Relaxed structures from a DFT study of interstitial F in YAl3N4 (Cm)

They can include metastable forms and reference structures, such as a clean host or a free molecule. Learned potentials proposed many of the starting structures, and made any amorphous part.

A periodic cell (Al54FN72Y18, charge +2, atomic moments summing to 0.7 μB), relaxed in r2SCAN:
145
Lattice="-6.4205 -3.2708 -10.0826 -5.9223 -11.4476 0.0128 -11.8446 6.5415 0.0256" pbc="T T T"
Y -6.444 -3.314 -10.055
Y -18.271 -6.482 -10.046
Y -18.422 -3.163 -10.009
Y -18.42 -0.09 -9.993
N -9.615 -8.177 -8.794
N -20.051 -1.636 -8.808
N -12.194 -13.1 -8.726
N -12.207 -9.815 -8.74
N -18.117 -8.141 -8.732
N -12.202 -6.552 -8.748
N -18.104 -4.787 -8.722
N -12.165 -3.283 -8.748
N -12.174 0.001 -8.749
N -18.104 1.539 -8.711
N -15.455 -9.809 -8.611
N -21.376 -8.173 -8.58
N -15.461 -6.533 -8.617
N -21.353 -4.89 -8.568
N -9.501 -4.921 -8.591
N -15.358 -3.305 -8.595
F -17.589 -1.636 -8.608
N -9.516 -1.636 -8.614
N -15.365 0.035 -8.583
Al -10.553 -9.895 -7.963
Al -16.414 -8.173 -7.983
Al -22.341 -6.546 -7.955
Al -10.547 -6.457 -7.968
Al -16.382 -4.896 -7.972
Al -10.477 -3.259 -7.997
Al -10.483 -0.006 -8.004
Al -16.384 1.637 -7.965
Al -15.856 -1.637 -7.814
Al -13.698 -9.808 -7.627
Al -19.593 -8.152 -7.617
Al -13.691 -6.563 -7.633
Al -19.579 -4.896 -7.588
Al -7.739 -4.904 -7.605
Al -13.609 -3.344 -7.617
Al -7.758 -1.632 -7.628
Al -13.611 0.068 -7.617
Al -18.976 -1.639 -7.175
N -13.74 -1.64 -6.693
N -13.58 -11.441 -6.63
N -13.558 -8.18 -6.638
N -19.447 -6.523 -6.63
N -7.513 -6.499 -6.567
N -13.536 -4.944 -6.631
N -7.633 -3.273 -6.643
N -13.533 1.674 -6.642
N -19.363 -3.316 -6.527
N -17.074 -1.638 -6.17
N -11.063 -9.815 -6.118
N -16.961 -8.185 -6.108
N -11.04 -6.543 -6.117
N -16.913 -4.94 -6.092
N -11.108 -3.256 -6.129
N -5.144 -1.611 -6.129
N -11.123 -0.024 -6.136
N -16.934 1.684 -6.09
Al -11.973 -11.443 -5.589
Al -11.952 -8.177 -5.605
Al -17.842 -6.558 -5.586
Al -11.943 -4.917 -5.59
Al -6.022 -3.238 -5.606
Al -12.005 -1.641 -5.608
Al -11.941 1.648 -5.608
Al -5.963 -6.423 -5.497
Al -17.81 -3.392 -5.461
Y -9.129 -9.806 -5.04
Y -15.043 -8.193 -5.005
Y -20.97 -6.507 -5.03
Y -9.106 -6.534 -5.037
Y -14.995 -4.954 -4.983
Y -9.161 -3.248 -5.04
Y -9.185 0.013 -5.045
Y -15.002 1.664 -5.014
Y -15.134 -1.665 -4.947
N -9.011 -11.426 -3.678
N -9.001 -8.174 -3.694
N -9.016 -4.891 -3.698
N -9.052 -1.609 -3.684
N -14.947 -0.002 -3.691
N -9.062 1.622 -3.652
N -14.934 3.316 -3.693
N -12.275 -8.188 -3.569
N -14.952 -6.585 -3.622
N -18.176 -6.529 -3.556
N -6.329 -6.529 -3.557
N -12.281 -4.922 -3.572
N -14.942 -3.306 -3.641
N -6.362 -3.245 -3.591
N -12.3 -1.647 -3.593
N -6.362 0.011 -3.577
N -12.288 1.64 -3.574
N -18.157 -3.281 -3.515
Al -7.335 -1.615 -2.96
Al -13.228 -0.017 -2.965
Al -13.223 3.31 -2.962
Al -7.309 -11.451 -2.928
Al -7.302 -8.176 -2.936
Al -13.232 -6.567 -2.912
Al -7.313 -4.876 -2.944
Al -13.225 -3.29 -2.918
Al -7.336 1.63 -2.94
Al -10.495 -8.178 -2.582
Al -10.504 -4.911 -2.588
Al -4.59 -3.236 -2.632
Al -10.527 -1.632 -2.567
Al -16.418 0.007 -2.565
Al -4.587 0.017 -2.597
Al -16.439 -6.553 -2.525
Al -16.412 -3.298 -2.518
Al -10.543 1.637 -2.55
N -4.454 -4.882 -1.68
N -10.383 -9.805 -1.586
N -10.37 -6.54 -1.607
N -10.395 -3.279 -1.602
N -16.302 -1.634 -1.575
N -4.469 -1.619 -1.609
N -16.299 -4.917 -1.537
N -10.476 -0.002 -1.517
N -10.464 3.258 -1.495
N -7.876 -8.173 -1.086
N -7.86 -4.895 -1.082
N -13.783 -3.277 -1.051
N -7.909 -1.627 -1.099
N -13.813 -0.032 -1.13
N -1.943 0.008 -1.081
N -7.917 1.631 -1.072
N -13.803 3.32 -1.124
N -13.797 -6.554 -1.05
Al -14.671 1.651 -0.695
Al -8.765 -9.808 -0.565
Al -8.756 -6.534 -0.575
Al -8.77 -3.274 -0.58
Al -14.687 -1.647 -0.57
Al -2.852 -1.614 -0.606
Al -8.792 -0.01 -0.565
Al -14.673 -4.913 -0.531
Al -8.779 3.279 -0.548
Y -5.961 -8.198 0.006
Y -11.852 -6.522 0.015
Y -5.909 -4.915 -0.027
Y -5.979 -1.638 -0.019
Y -5.971 1.635 -0.001

A periodic cell (Al27FN36Y9, charge -1), relaxed in r2SCAN:
73
Lattice="0 -9.8123 0 9.1326 0 5.0285 -8.6343 -4.9061 5.0669" pbc="T T T"
N 0.165 -8.276 1.235
N 0.159 -4.842 1.241
N 0.151 -1.66 1.281
Al 1.899 -8.287 1.946
Al 1.868 -4.868 1.983
Al 1.855 -1.667 2.03
Al -1.393 -8.255 2.271
Al -1.389 -4.871 2.285
Al -1.324 -1.657 2.412
N -1.285 -6.56 3.07
N -1.216 -9.814 3.387
N 4.655 -8.176 3.409
N 4.631 -4.958 3.433
N -1.226 -3.308 3.399
N 4.678 -1.651 3.463
N 1.354 -8.258 3.768
Al 0.4 -6.637 3.849
N 1.269 -4.964 3.841
N 1.249 -1.68 3.915
N -4.543 -9.852 3.989
N -4.554 -6.567 3.996
N 7.188 -6.552 3.977
N -4.54 -3.263 3.986
N 7.035 -3.347 4.036
N 7.033 -9.753 4.074
Al 0.406 -9.817 4.388
Al 0.385 -3.334 4.41
Al -5.472 -11.465 4.467
Al -5.421 -8.22 4.546
Al 6.239 -8.147 4.493
Al 6.239 -4.952 4.487
Al -5.407 -4.909 4.534
Al 6.263 -1.653 4.519
Y 3.172 -8.179 5.047
Y -2.551 -6.581 4.966
Y 3.163 -1.65 5.03
Y -8.608 -11.464 5.054
Y -2.631 -9.815 5.088
Y 3.14 -4.953 5.064
Y -2.637 -3.307 5.095
F -0.32 -7.031 5.399
N -2.557 -11.464 6.426
N 3.358 -9.833 6.368
N -2.568 -8.151 6.424
N 3.311 -6.562 6.429
N -2.515 -4.998 6.41
N 3.358 -3.284 6.366
N -5.835 -11.472 6.458
N 0.113 -9.791 6.539
N -5.768 -8.187 6.538
N 5.943 -8.198 6.476
N -5.739 -4.966 6.506
N 5.948 -4.916 6.478
N 6.014 -1.651 6.53
N 0.108 -3.33 6.553
Al 5.053 -9.838 7.133
Al 5.046 -6.558 7.145
Al 5.057 -3.279 7.129
Al -0.852 -11.454 7.177
Al -0.894 -8.093 7.268
Al -0.908 -4.964 7.349
Al -4.092 -11.467 7.487
Al 1.912 -9.819 7.518
Al -4.031 -8.187 7.543
Al -4.01 -4.948 7.527
Al 1.921 -3.291 7.525
Al 1.975 -6.552 7.728
N 0.116 -6.521 7.724
N 2.036 -11.461 8.475
N 2.17 -8.271 8.563
N 2.185 -4.838 8.564
Y 0.454 -8.131 9.91
Y 0.472 -4.998 9.918

A periodic cell (Al54FN72Y18, charge -1), relaxed in r2SCAN:
145
Lattice="-6.4205 -3.2708 -10.0826 -5.9223 -11.4476 0.0128 -11.8446 6.5415 0.0256" pbc="T T T"
Y -12.371 -1.648 -10.058
Y -18.219 -9.843 -10.041
N -12.204 -13.107 -8.773
N -12.194 -9.872 -8.77
N -18.092 -4.95 -8.801
N -18.095 -1.563 -8.798
N -18.131 1.688 -8.771
N -18.12 -8.181 -8.714
N -9.585 -8.157 -8.71
N -15.419 -6.582 -8.669
N -12.211 -6.561 -8.739
N -15.447 -3.277 -8.676
N -12.213 -3.289 -8.719
N -12.2 -0.026 -8.698
N -15.481 -9.799 -8.569
N -21.332 -8.195 -8.568
N -21.382 -4.957 -8.641
N -9.565 -4.93 -8.596
N -9.553 -1.647 -8.568
N -15.424 0.015 -8.64
Al -16.353 -4.974 -8.1
Al -16.381 -1.59 -8.07
Al -10.484 -9.849 -8.031
Al -16.42 -8.182 -7.971
Al -22.351 -6.575 -8.003
Al -10.514 -6.544 -7.995
Al -10.51 -3.284 -7.979
Al -10.499 -0.014 -7.965
Al -16.435 1.648 -8.017
Al -19.649 -4.964 -7.758
Al -19.666 -1.585 -7.779
Al -13.664 -9.841 -7.652
Al -7.76 -4.901 -7.676
Al -7.748 -1.651 -7.658
Al -19.594 -8.174 -7.6
Al -13.675 -6.572 -7.629
Al -13.693 -3.285 -7.616
Al -13.683 0.001 -7.602
N -19.566 -3.26 -6.982
N -13.533 -11.465 -6.652
N -13.533 -8.209 -6.651
N -7.661 -6.563 -6.699
N -7.633 -3.283 -6.662
N -19.477 -6.513 -6.639
N -13.578 -4.93 -6.632
N -13.599 -1.651 -6.613
N -13.547 1.638 -6.623
N -16.908 -4.953 -6.29
Al -17.875 -3.338 -6.199
N -16.992 -1.674 -6.225
N -5.117 -1.661 -6.159
N -10.999 -9.834 -6.141
N -16.979 -8.162 -6.105
N -11.047 -6.559 -6.119
N -11.08 -3.283 -6.114
N -11.069 -0.008 -6.1
N -16.995 1.592 -6.141
Al -11.917 -11.459 -5.629
Al -11.916 -8.211 -5.619
Al -17.859 -6.51 -5.63
Al -11.954 -4.926 -5.608
Al -6.021 -3.292 -5.646
Al -11.966 -1.646 -5.594
Al -17.889 -0.046 -5.65
Al -11.94 1.641 -5.594
Y -8.997 -9.834 -5.121
Y -9.13 -3.306 -5.058
Y -9.111 -0.014 -5.062
Y -9.118 -13.042 -5.029
Y -15.033 -8.177 -5.043
Y -9.108 -6.604 -5.03
Y -15.091 -4.892 -5.02
Y -15.126 -1.658 -5.008
Y -15.069 1.65 -5.04
F -18.607 -3.763 -4.674
N -8.996 -11.403 -3.666
N -8.938 -8.256 -3.676
N -14.87 -6.541 -3.699
N -8.965 -4.95 -3.714
N -8.969 -1.659 -3.728
N -14.88 0.006 -3.71
N -8.961 1.627 -3.723
N -14.898 3.295 -3.701
N -12.21 -8.191 -3.588
N -6.302 -6.607 -3.569
N -12.236 -4.906 -3.584
N -14.952 -3.275 -3.635
N -6.311 -3.3 -3.616
N -12.239 -1.646 -3.569
N -6.308 -0.016 -3.603
N -12.225 1.655 -3.575
N -18.136 -6.486 -3.53
Al -7.257 -4.95 -2.967
Al -7.261 -1.654 -2.985
Al -13.181 0.009 -2.952
Al -7.254 1.624 -2.978
Al -13.192 3.312 -2.957
Al -13.165 -6.553 -2.947
Al -13.22 -3.278 -2.941
Al -7.319 -11.348 -2.82
Al -7.32 -8.229 -2.744
Al -10.439 -8.199 -2.572
Al -16.341 -6.534 -2.567
Al -10.464 -4.918 -2.617
Al -4.552 -3.274 -2.624
Al -10.456 -1.649 -2.62
Al -16.351 -0.008 -2.572
Al -4.546 0.004 -2.578
Al -10.448 1.634 -2.615
N -6.312 -9.785 -2.377
Al -16.304 -3.269 -2.33
N -4.407 -4.9 -1.658
N -10.304 -3.284 -1.65
N -10.329 -0.011 -1.65
N -10.385 -9.812 -1.563
N -10.357 -6.522 -1.615
N -4.478 -1.666 -1.618
N -10.299 3.255 -1.633
N -16.12 -5.003 -1.498
N -16.118 -1.536 -1.517
N -13.689 -6.585 -1.072
N -7.81 -4.914 -1.093
N -13.741 -3.283 -1.061
N -7.842 -1.646 -1.124
N -13.697 0.037 -1.078
N -7.837 1.617 -1.118
N -13.777 3.283 -1.09
N -2.091 -0.062 -0.991
N -7.995 -8.108 -0.935
Al -8.7 -3.292 -0.619
Al -8.721 -0.012 -0.629
Al -14.642 1.646 -0.605
Al -8.701 3.261 -0.601
Al -8.782 -9.814 -0.504
Al -8.766 -6.492 -0.517
Al -14.582 -4.959 -0.494
Al -2.877 -1.673 -0.547
Al -14.581 -1.604 -0.525
Y -5.973 -11.399 -0.136
Y -5.933 -8.238 -0.109
Y -11.824 3.334 -0.058
Y -5.865 -4.938 -0.004
Y -11.794 -3.318 -0.044
Y -5.948 -1.649 0.006
Y -11.785 0.017 -0.002

A periodic cell (Al27FN36Y9, charge -1), relaxed in r2SCAN:
73
Lattice="0 -9.8123 0 9.1326 0 5.0285 -8.6343 -4.9061 5.0669" pbc="T T T"
N 0.178 -8.175 1.324
N 0.148 -4.881 1.299
N 0.148 -1.658 1.299
Al 1.894 -8.173 2.058
Al 1.832 -4.9 2.076
Al 1.831 -1.634 2.076
Al -1.343 -8.178 2.396
Al -1.347 -4.879 2.4
Al -1.347 -1.665 2.399
Al 4.491 -3.272 2.499
N -1.232 -9.862 3.314
N -1.231 -6.494 3.315
N 4.724 -8.178 3.392
N -1.221 -3.272 3.417
N 4.66 -4.931 3.471
N 4.662 -1.613 3.469
N 1.251 -11.429 3.936
N 1.391 -8.172 3.899
N 1.252 -4.913 3.934
N -4.578 -9.806 3.989
N -4.578 -6.539 3.989
N -4.609 -3.267 3.967
Al 0.369 -9.749 4.426
Al 6.32 -8.173 4.44
Al 0.369 -6.596 4.424
Al 0.387 -3.266 4.447
Al -5.483 -11.437 4.496
Al -5.48 -8.173 4.507
Al -5.483 -4.91 4.496
Al 6.295 -4.897 4.456
Al 6.297 -1.637 4.456
F -0.83 -8.176 5.048
Y 3.271 -8.177 5.049
Y 3.161 -11.434 5.06
Y -2.627 -9.758 5.058
Y -2.628 -6.594 5.059
Y 3.159 -4.919 5.062
Y -2.687 -3.27 5.053
N -2.556 -11.423 6.388
N 3.377 -9.811 6.411
N 3.377 -6.544 6.412
N -2.557 -4.93 6.388
N 3.348 -3.27 6.39
N -5.805 -11.433 6.509
N -5.851 -8.173 6.547
N -2.701 -8.176 6.511
N 6.015 -8.175 6.465
N -5.805 -4.915 6.51
N 6.014 -4.887 6.478
N 0.105 -3.267 6.524
N 6.014 -1.65 6.478
N 0.147 -9.863 6.593
N 0.146 -6.486 6.594
Al 5.091 -9.82 7.136
Al -0.9 -8.174 7.096
Al 5.09 -6.529 7.136
Al -0.85 -4.906 7.149
Al 5.057 -3.269 7.114
Al -0.85 -11.442 7.151
Al -4.044 -11.434 7.5
Al 1.893 -9.821 7.519
Al 1.892 -6.538 7.52
Al -4.045 -4.921 7.5
Al 1.887 -3.273 7.519
N 2.042 -11.456 8.506
N 2.063 -8.18 8.492
N 2.041 -4.902 8.506
N -1.437 -11.442 9.014
N -1.455 -8.173 9.005
N -1.436 -4.903 9.013
Y 0.503 -8.176 10.025
Y 0.51 -11.444 10.079
Y 0.51 -4.907 10.08

A periodic cell (Al27FN36Y9, charge -1), relaxed in r2SCAN:
73
Lattice="0 -9.8123 0 9.1326 0 5.0285 -8.6343 -4.9061 5.0669" pbc="T T T"
Y 0.065 -6.545 0.044
Y 0.027 -3.263 0.017
Y 0.027 -0.015 0.017
N 0.115 -8.204 1.372
N 0.117 -4.886 1.374
N 0.135 -1.639 1.386
Al 1.829 -8.169 2.098
Al 1.83 -4.917 2.1
Al 1.844 -1.637 2.119
Al -1.349 -8.197 2.49
Al 4.538 -6.545 2.544
Al -1.35 -4.897 2.49
Al -1.368 -1.641 2.474
N -1.21 -6.547 3.447
N 4.728 -1.639 3.446
N -1.267 -9.838 3.478
N 4.798 -8.256 3.454
N 4.799 -4.834 3.457
N -1.267 -3.257 3.478
F 2.982 -6.541 3.598
N 1.267 -11.447 3.986
N -4.637 -9.807 3.963
N 1.213 -8.241 3.984
N -4.645 -6.54 3.978
N 7.247 -6.54 4.002
N 1.212 -4.844 3.988
N -4.637 -3.274 3.963
Al -5.551 -11.447 4.431
Al 0.357 -9.832 4.5
Al -5.521 -8.181 4.487
Al 6.361 -8.193 4.488
Al 0.403 -6.542 4.484
Al -5.521 -4.9 4.488
Al 6.361 -4.888 4.489
Al 0.356 -3.251 4.502
Al 6.337 -1.634 4.477
Y 3.217 -8.193 5.023
Y -2.708 -6.543 5.043
Y 3.218 -4.897 5.028
Y 3.216 -1.637 5.049
Y -2.743 -13.068 5.108
Y -2.742 -9.83 5.107
N -5.913 -11.448 6.34
N 3.352 -9.833 6.407
N -2.552 -8.159 6.403
N 3.362 -6.545 6.394
N -2.552 -4.927 6.404
N 3.35 -3.253 6.408
N -2.596 -11.448 6.481
N 0.078 -9.817 6.538
N -5.819 -8.177 6.545
N 6.027 -8.182 6.523
N 0.116 -6.543 6.528
N -5.82 -4.908 6.545
N 6.027 -4.902 6.523
N 0.076 -3.265 6.54
N 6.02 -1.636 6.502
Al 5.056 -9.81 7.135
Al 5.058 -6.542 7.131
Al 5.054 -3.274 7.136
Al -0.876 -11.447 7.194
Al -0.852 -8.169 7.154
Al -0.853 -4.915 7.154
Al 1.858 -9.819 7.488
Al -4.022 -8.165 7.531
Al 1.887 -6.546 7.499
Al -4.023 -4.927 7.531
Al 1.857 -3.272 7.489
N 1.966 -11.451 8.446
N 2.003 -8.185 8.486
N 2.003 -4.907 8.485
N -1.387 -8.154 9.029
N -1.388 -4.926 9.028

A periodic cell (Al27FN36Y9, charge +3, net moment 2 μB), relaxed in HSE06:
73
Lattice="0 -9.8123 0 9.1326 0 5.0285 -8.6343 -4.9061 5.0669" pbc="T T T"
N 0.143 -8.265 1.288
N 0.144 -4.842 1.287
N -1.954 -1.645 1.314
F 0.597 -1.646 1.44
Al 1.862 -8.185 2.061
Al 1.862 -4.92 2.062
Al 2.437 -1.646 2.238
Al -1.308 -8.178 2.446
Al -1.308 -4.924 2.446
Al -0.595 -1.645 2.935
N 4.481 -1.644 3.286
N 4.717 -8.149 3.405
N -1.19 -6.551 3.413
N 4.718 -4.953 3.405
N -1.071 -9.784 3.484
N -1.069 -3.319 3.485
N 1.342 -8.15 3.938
N 1.343 -4.957 3.939
N 1.23 -1.648 3.875
N -4.653 -9.802 3.969
N -4.668 -6.552 3.988
N -4.653 -3.299 3.969
Al 6.24 -1.645 4.05
Al 6.321 -8.16 4.405
Al 6.322 -4.943 4.406
Al -5.538 -11.458 4.47
Al -5.565 -8.179 4.508
Al 0.416 -6.554 4.458
Al -5.565 -4.925 4.507
Al 0.475 -9.694 4.577
Al 0.477 -3.413 4.578
Y -2.685 -9.824 4.996
Y 3.245 -8.151 5.027
Y -2.711 -6.556 5.02
Y 3.246 -4.955 5.027
Y -2.685 -3.283 4.994
Y -8.595 -11.46 5.066
Y 3.151 -11.459 5.12
Y 8.985 -3.204 5.066
Y 8.983 -0.089 5.066
N -2.551 -11.461 6.337
N -2.549 -8.201 6.349
N -2.549 -4.908 6.348
N 3.305 -9.786 6.385
N 3.337 -6.553 6.424
N 3.304 -3.319 6.385
N 5.903 -1.648 6.38
N -5.843 -11.458 6.486
N 0.131 -9.814 6.511
N -5.764 -8.228 6.515
N 6.025 -8.187 6.507
N 0.106 -6.553 6.493
N -5.762 -4.877 6.514
N 6.025 -4.915 6.508
N 0.132 -3.292 6.513
Al -0.855 -11.459 7.121
Al -0.84 -8.198 7.08
Al -0.84 -4.907 7.08
Al 4.938 -9.636 7.178
Al 5.045 -6.551 7.154
Al 4.939 -3.465 7.177
Al -4.022 -14.617 7.438
Al -4.043 -11.457 7.448
Al -4.022 -8.297 7.438
Al 1.846 -9.8 7.542
Al 1.847 -6.551 7.524
Al 1.846 -3.302 7.543
N 1.992 -11.456 8.469
N 1.895 -8.178 8.578
N 1.894 -4.924 8.578
N -1.482 -8.179 8.927
N -1.483 -4.922 8.926
N -1.384 -11.457 8.997

A periodic cell (Al27FN36Y9, charge +2, net moment 1 μB), relaxed in HSE06:
73
Lattice="0 -9.8123 0 9.1326 0 5.0285 -8.6343 -4.9061 5.0669" pbc="T T T"
N -1.804 -4.9 1.233
N 0.164 -8.085 1.292
N 0.163 -1.717 1.292
F 0.673 -4.9 1.41
Al 1.889 -8.162 2.057
Al 1.888 -1.638 2.057
Al 2.444 -4.901 2.226
Al -1.292 -8.176 2.447
Al -1.292 -1.63 2.448
Al -0.696 -4.903 2.852
N 4.507 -4.903 3.295
N -1.159 -9.809 3.407
N 4.737 -8.21 3.408
N 4.737 -1.597 3.408
N -1.069 -6.582 3.496
N -1.07 -3.225 3.496
N 1.363 -8.196 3.936
N 1.237 -4.899 3.869
N 1.362 -1.602 3.937
N -4.644 -9.804 3.983
N -4.629 -6.544 3.952
N -4.629 -3.252 3.953
Al 6.267 -4.899 4.279
Al 6.341 -8.199 4.412
Al 6.341 -1.599 4.412
Al -5.537 -11.44 4.5
Al 0.448 -9.805 4.454
Al -5.537 -8.169 4.5
Al -5.513 -4.899 4.461
Al 0.487 -6.64 4.566
Al 0.485 -3.159 4.565
Y 3.27 -11.409 5.033
Y -2.685 -9.809 5.015
Y 3.27 -8.203 5.034
Y -2.674 -6.531 5.002
Y -2.674 -3.274 5.003
Y 8.981 -6.447 5.056
Y -8.573 -4.901 5.081
Y 3.171 -4.901 5.098
Y 8.979 -3.353 5.056
N -2.525 -11.455 6.337
N -2.525 -8.162 6.337
N 5.931 -4.905 6.285
N 3.356 -9.807 6.424
N 3.337 -6.56 6.388
N -2.531 -4.903 6.358
N 3.336 -3.241 6.388
N -5.72 -11.486 6.513
N 0.129 -9.806 6.49
N 6.047 -8.162 6.507
N -5.72 -8.127 6.514
N 0.155 -6.543 6.518
N -5.824 -4.9 6.481
N 0.154 -3.256 6.516
N 6.047 -1.637 6.507
Al -0.83 -11.446 7.09
Al -0.829 -8.166 7.089
Al 5.01 -6.629 7.142
Al -0.827 -4.9 7.127
Al 5.008 -3.167 7.143
Al 5.067 -9.805 7.15
Al 1.874 -13.059 7.543
Al -3.973 -11.528 7.461
Al 1.866 -9.809 7.523
Al -3.973 -8.091 7.461
Al 1.875 -6.56 7.543
Al -4.03 -4.904 7.459
N 2.007 -4.903 8.476
N 1.92 -11.433 8.574
N 1.919 -8.185 8.575
N -1.482 -11.452 8.919
N -1.482 -8.156 8.918
N -1.36 -4.898 9.003

A periodic cell (Al27FN36Y9, charge +1), relaxed in HSE06:
73
Lattice="0 -9.8123 0 9.1326 0 5.0285 -8.6343 -4.9061 5.0669" pbc="T T T"
N -1.805 -1.644 1.104
N 0.142 -8.265 1.302
N 0.143 -4.843 1.302
F 0.648 -1.648 1.458
Al 1.866 -8.202 2.063
Al 1.867 -4.902 2.063
Al 2.422 -1.646 2.268
Al -1.312 -8.197 2.456
Al -1.311 -4.913 2.456
Al -0.903 -1.647 2.713
N 4.547 -1.648 3.287
N 4.708 -8.155 3.415
N -1.192 -6.555 3.416
N 4.709 -4.955 3.415
N -1.082 -9.811 3.496
N -1.08 -3.298 3.494
N 1.324 -8.167 3.939
N 1.324 -4.935 3.938
N 1.349 -1.645 3.937
N -4.652 -9.808 3.953
N -4.679 -6.549 3.981
N -4.65 -3.289 3.953
Al 6.317 -8.155 4.412
Al 6.316 -4.947 4.412
Al 6.319 -1.644 4.362
Al -5.534 -11.456 4.457
Al 0.492 -9.779 4.549
Al -5.571 -8.189 4.504
Al 0.417 -6.551 4.46
Al -5.569 -4.91 4.504
Al 0.493 -3.323 4.549
Y -2.694 -9.839 4.997
Y 3.229 -8.156 5.035
Y -2.723 -6.553 5.014
Y 3.229 -4.948 5.036
Y -2.692 -3.269 4.996
Y -8.599 -11.46 5.083
Y 3.291 -11.458 5.136
Y 8.917 -3.193 5.085
Y 8.92 -0.104 5.085
N -2.542 -8.208 6.318
N -2.543 -4.9 6.318
N 5.784 -1.644 6.319
N -2.563 -11.461 6.364
N 3.292 -9.77 6.407
N 3.327 -6.552 6.425
N 3.295 -3.334 6.407
N -5.847 -11.459 6.488
N 0.123 -9.822 6.512
N -5.733 -8.228 6.528
N 6.029 -8.191 6.509
N 0.107 -6.551 6.491
N -5.735 -4.876 6.528
N 6.031 -4.911 6.508
N 0.125 -3.279 6.513
Al -0.854 -11.457 7.127
Al 5 -9.757 7.119
Al -0.85 -8.2 7.081
Al 5.041 -6.551 7.148
Al -0.849 -4.902 7.081
Al 5.003 -3.343 7.12
Al -4.06 -11.461 7.464
Al 1.835 -9.797 7.545
Al -3.97 -8.263 7.472
Al 1.842 -6.553 7.54
Al -3.971 -4.846 7.471
Al 1.837 -3.308 7.544
N 1.981 -11.459 8.482
N 1.882 -8.172 8.589
N 1.883 -4.931 8.588
N -1.503 -8.226 8.89
N -1.501 -4.873 8.89
N -1.386 -11.456 9.004

A periodic cell (Al27FN36Y9, charge -1), relaxed in HSE06:
73
Lattice="0 -9.8123 0 9.1326 0 5.0285 -8.6343 -4.9061 5.0669" pbc="T T T"
N -0.013 -8.258 1.3
N -0.013 -4.873 1.301
N 0.147 -1.658 1.403
Al 1.745 -8.137 1.987
Al 1.745 -4.989 1.988
Al 1.864 -1.655 2.116
Al -1.38 -8.224 2.497
Al -1.381 -4.904 2.497
Al -1.367 -1.658 2.471
Al 5.235 -6.561 2.966
F 3.299 -6.555 3.247
N -1.245 -6.564 3.448
N 4.754 -1.656 3.421
N -1.283 -9.86 3.497
N -1.282 -3.268 3.496
N 4.956 -8.354 3.561
N 4.957 -4.768 3.563
N -4.668 -9.85 3.926
N 1.212 -8.209 3.887
N -4.643 -6.558 3.939
N 1.211 -4.909 3.889
N -4.667 -3.267 3.926
N 7.134 -6.559 3.958
N 1.294 -1.652 3.977
Al -5.661 -11.465 4.352
Al -5.517 -8.208 4.436
Al 0.375 -6.559 4.437
Al -5.516 -4.909 4.438
Al 0.368 -9.827 4.452
Al 0.369 -3.29 4.452
Al 6.371 -1.653 4.458
Al 6.459 -8.321 4.618
Al 6.46 -4.798 4.618
Y 3.213 -8.18 4.887
Y 3.214 -4.937 4.888
Y -2.724 -6.56 5.041
Y 3.246 -1.654 5.029
Y -2.78 -13.069 5.101
Y -8.562 -11.469 5.069
Y -2.781 -9.864 5.101
Y -8.539 -8.15 5.061
Y -8.541 -4.98 5.059
N -6.378 -11.468 6.073
N 3.362 -9.79 6.311
N 3.372 -6.56 6.285
N 3.362 -3.328 6.311
N -2.538 -8.191 6.378
N -2.537 -4.929 6.378
N -2.483 -11.466 6.458
N 0.112 -9.799 6.476
N -5.818 -8.226 6.522
N 0.126 -6.559 6.477
N -5.818 -4.896 6.522
N 0.112 -3.317 6.477
N 6.011 -1.653 6.476
N 6.03 -8.21 6.56
N 6.03 -4.909 6.56
Al -0.74 -11.465 7.125
Al 5.035 -9.822 7.107
Al -0.828 -8.18 7.123
Al 5.046 -6.559 7.095
Al -0.828 -4.936 7.123
Al 5.035 -3.296 7.108
Al 1.873 -9.803 7.4
Al 1.915 -6.561 7.425
Al 1.873 -3.32 7.401
Al -3.978 -8.191 7.535
Al -3.978 -4.933 7.534
N 1.885 -11.467 8.281
N 2.025 -8.189 8.424
N 2.026 -4.933 8.425
N -1.302 -8.13 9.02
N -1.304 -4.987 9.019

A periodic cell (Al27FN36Y9, net moment 1 μB), relaxed in HSE06:
73
Lattice="0 -9.8123 0 9.1326 0 5.0285 -8.6343 -4.9061 5.0669" pbc="T T T"
N 0.021 -8.21 1.286
N 0.022 -4.911 1.285
N 0.157 -1.653 1.395
Al 1.726 -8.197 2.041
Al 1.726 -4.915 2.041
Al 1.865 -1.651 2.123
Al -1.363 -8.211 2.494
Al -1.363 -4.909 2.493
Al -1.359 -1.654 2.463
Al 5.234 -6.561 2.967
F 3.302 -6.563 3.123
N -1.237 -6.559 3.449
N 4.757 -1.654 3.419
N -1.261 -9.852 3.479
N -1.259 -3.269 3.478
N 4.935 -8.35 3.569
N 4.935 -4.772 3.568
N -4.663 -9.848 3.933
N 1.211 -8.209 3.905
N -4.641 -6.556 3.948
N 7.103 -6.558 3.942
N 1.213 -4.904 3.905
N -4.662 -3.264 3.933
N 1.303 -1.65 3.982
Al -5.623 -11.462 4.284
Al -5.518 -8.203 4.441
Al -5.517 -4.911 4.44
Al 0.373 -9.836 4.46
Al 0.37 -6.557 4.454
Al 0.374 -3.279 4.46
Al 6.373 -1.652 4.457
Al 6.431 -8.338 4.62
Al 6.432 -4.779 4.619
Y 3.21 -8.181 4.903
Y 3.211 -4.937 4.903
Y -2.718 -6.559 5.047
Y 3.258 -1.655 5.031
Y -2.76 -13.08 5.085
Y -2.762 -9.854 5.086
Y -8.54 -8.153 5.06
Y -8.539 -4.968 5.061
N -6.34 -11.461 6.111
N 3.358 -9.793 6.324
N 3.379 -6.559 6.291
N 3.359 -3.327 6.325
N -2.516 -11.467 6.443
N -2.537 -8.196 6.38
N -2.537 -4.924 6.381
N 0.109 -9.811 6.486
N -5.822 -8.228 6.533
N 0.126 -6.558 6.481
N -5.823 -4.885 6.533
N 0.108 -3.305 6.486
N 6.012 -1.652 6.478
N 6.043 -8.208 6.56
N 6.044 -4.908 6.559
Al -0.77 -11.464 7.094
Al 5.045 -9.819 7.104
Al -0.831 -8.181 7.128
Al 5.053 -6.558 7.103
Al -0.831 -4.936 7.129
Al 5.045 -3.297 7.104
Al 1.869 -9.797 7.411
Al 1.915 -6.56 7.429
Al 1.869 -3.323 7.412
Al -3.974 -8.19 7.538
Al -3.975 -4.931 7.537
N 1.89 -11.466 8.336
N 2.023 -8.186 8.431
N 2.024 -4.934 8.432
N -1.305 -8.134 9.024
N -1.304 -4.981 9.025
Y 0.453 -11.466 10.035
